Relaxed structures: Fm-3m Pd(100) on P-6m2 GaSe(0001)

5 cells of Pd(100) on 3 of GaSe(0001), with [001] along [11-20]; the film is strained by +0.3% and −3.5% in the plane and +2.6% along its normal. The learned potential PET-MAD placed the film on the substrate, for up to three pairs of terminations. DFT then relaxed up to 6 Å on each side of the interface, with the rest of the substrate held and the rest of the film rigid, and the same atoms of each slab alone.

The interface (Ga24Pd30Se24), relaxed in r2SCAN+rVV10:
78
Lattice="3.7598 0 0 -1.8799 9.7683 0 0 0 56" pbc="T T F"
Se 3.759 0.003 7.499
Se 1.879 3.259 7.499
Se -0.001 6.515 7.499
Ga -0.002 2.173 8.66
Ga 1.878 5.429 8.66
Ga -0.002 8.685 8.66
Ga 0.001 2.171 11.101
Ga 1.881 5.427 11.101
Ga 0.001 8.683 11.101
Se 0 0 12.262
Se 1.88 3.256 12.262
Se 0 6.512 12.262
Se 1.88 1.085 15.529
Se 0 4.341 15.529
Se 1.88 7.597 15.529
Ga 0 0 16.687
Ga 1.88 3.256 16.687
Ga 0 6.512 16.687
Ga 0 0 19.119
Ga 1.88 3.256 19.119
Ga 0 6.512 19.119
Se 1.88 1.085 20.277
Se 0 4.341 20.277
Se 1.88 7.597 20.277
Se 0 0 23.544
Se 1.88 3.256 23.544
Se 0 6.512 23.544
Ga 0 2.171 24.701
Ga 1.88 5.427 24.701
Ga 0 8.683 24.701
Ga 0 2.171 27.133
Ga 1.88 5.427 27.133
Ga 0 8.683 27.133
Se 0 0 28.29
Se 1.88 3.256 28.29
Se 0 6.512 28.29
Se 1.88 1.085 31.557
Se 0 4.341 31.557
Se 1.88 7.597 31.557
Ga 3.758 0.004 32.704
Ga 1.881 3.258 32.73
Ga 0.001 6.507 32.702
Ga 0.004 0.003 35.143
Ga 0.045 6.467 35.138
Ga 1.872 3.226 35.196
Se 1.906 7.581 36.299
Se 1.91 1.034 36.407
Se -0.013 4.333 36.418
Pd -0.809 9.478 38.544
Pd 2.959 1.67 38.589
Pd 1.072 3.6 38.579
Pd -0.821 5.564 38.561
Pd 1.072 7.52 38.587
Pd 1.051 1.655 40.597
Pd 2.929 3.615 40.601
Pd 1.079 5.565 40.6
Pd -0.777 7.52 40.579
Pd 1.083 9.471 40.598
Pd 2.947 1.658 42.596
Pd 1.067 3.609 42.597
Pd -0.806 5.57 42.595
Pd 1.08 7.517 42.592
Pd -0.805 9.468 42.597
Pd 1.072 1.657 44.59
Pd 2.952 3.61 44.59
Pd 1.072 5.564 44.59
Pd -0.808 7.518 44.59
Pd 1.072 9.471 44.59
Pd 2.948 1.65 46.577
Pd 1.068 3.604 46.577
Pd -0.812 5.557 46.577
Pd 1.068 7.511 46.577
Pd -0.812 9.465 46.577
Pd 1.067 1.65 48.554
Pd 2.947 3.604 48.554
Pd 1.067 5.558 48.554
Pd -0.812 7.511 48.554
Pd 1.067 9.465 48.554

The strained slab of Fm-3m Pd(100) alone (Pd30), relaxed in r2SCAN+rVV10:
30
Lattice="3.7598 0 0 -1.8799 9.7683 0 0 0 23.04" pbc="T T F"
Pd 2.951 1.653 6.569
Pd 1.071 3.607 6.571
Pd -0.811 5.56 6.57
Pd 1.069 7.514 6.568
Pd -0.81 9.469 6.569
Pd 1.071 1.651 8.54
Pd 2.949 3.606 8.543
Pd 1.07 5.561 8.543
Pd -0.81 7.514 8.539
Pd 1.071 9.467 8.543
Pd 2.95 1.651 10.527
Pd 1.07 3.605 10.527
Pd -0.81 5.559 10.528
Pd 1.071 7.512 10.526
Pd -0.809 9.466 10.528
Pd 1.071 1.651 12.508
Pd 2.951 3.604 12.508
Pd 1.071 5.558 12.508
Pd -0.809 7.512 12.508
Pd 1.071 9.465 12.508
Pd 2.947 1.644 14.495
Pd 1.067 3.598 14.495
Pd -0.813 5.552 14.495
Pd 1.067 7.505 14.495
Pd -0.813 9.459 14.495
Pd 1.066 1.645 16.472
Pd 2.946 3.598 16.472
Pd 1.066 5.552 16.472
Pd -0.814 7.506 16.472
Pd 1.066 9.459 16.472

The interface (Ga24Pd30Se24), relaxed in r2SCAN+rVV10:
78
Lattice="3.7598 0 0 -1.8799 9.7683 0 0 0 56" pbc="T T F"
Se 1.879 1.089 7.497
Se -0.001 4.345 7.497
Se 1.879 7.601 7.497
Ga 3.757 0.003 8.659
Ga 1.877 3.259 8.659
Ga -0.002 6.515 8.659
Ga 0.001 0 11.1
Ga 1.881 3.256 11.1
Ga 0.001 6.512 11.1
Se 1.88 1.085 12.261
Se 0 4.341 12.261
Se 1.88 7.597 12.261
Se 0 0 15.528
Se 1.88 3.256 15.528
Se 0 6.512 15.528
Ga 0 2.171 16.685
Ga 1.88 5.427 16.685
Ga 0 8.683 16.685
Ga 0 2.171 19.116
Ga 1.88 5.427 19.116
Ga 0 8.683 19.116
Se 0 0 20.274
Se 1.88 3.256 20.274
Se 0 6.512 20.274
Se 1.88 1.085 23.541
Se 0 4.341 23.541
Se 1.88 7.597 23.541
Ga 0 0 24.699
Ga 1.88 3.256 24.699
Ga 0 6.512 24.699
Ga 0 0 27.131
Ga 1.88 3.256 27.131
Ga 0 6.512 27.131
Se 1.88 1.085 28.289
Se 0 4.341 28.289
Se 1.88 7.597 28.289
Se 0 0 31.556
Se 1.88 3.256 31.556
Se 0 6.512 31.556
Ga -0.002 2.176 32.704
Ga 1.881 5.43 32.728
Ga 0 8.678 32.698
Ga 0.007 2.182 35.144
Ga 0.04 8.647 35.132
Ga 1.863 5.407 35.194
Se -1.86 9.758 36.296
Se 1.911 3.216 36.408
Se -0.021 6.518 36.413
Pd 1.063 1.951 38.545
Pd 2.953 3.912 38.586
Pd 1.065 5.842 38.579
Pd -0.827 7.804 38.555
Pd 1.065 9.762 38.585
Pd 2.957 1.945 40.596
Pd 1.045 3.898 40.596
Pd -0.839 5.858 40.597
Pd 1.07 7.808 40.598
Pd -0.785 9.761 40.576
Pd 1.068 1.942 42.595
Pd 2.94 3.902 42.595
Pd 1.059 5.852 42.595
Pd -0.814 7.813 42.593
Pd 1.072 9.761 42.59
Pd 2.944 1.946 44.588
Pd 1.065 3.9 44.588
Pd -0.815 5.853 44.588
Pd 1.065 7.807 44.588
Pd -0.815 9.761 44.588
Pd 1.061 1.94 46.575
Pd 2.941 3.893 46.575
Pd 1.061 5.847 46.575
Pd -0.819 7.801 46.575
Pd 1.061 9.754 46.575
Pd 2.94 1.94 48.552
Pd 1.06 3.894 48.552
Pd -0.82 5.847 48.552
Pd 1.06 7.801 48.552
Pd -0.82 9.755 48.552
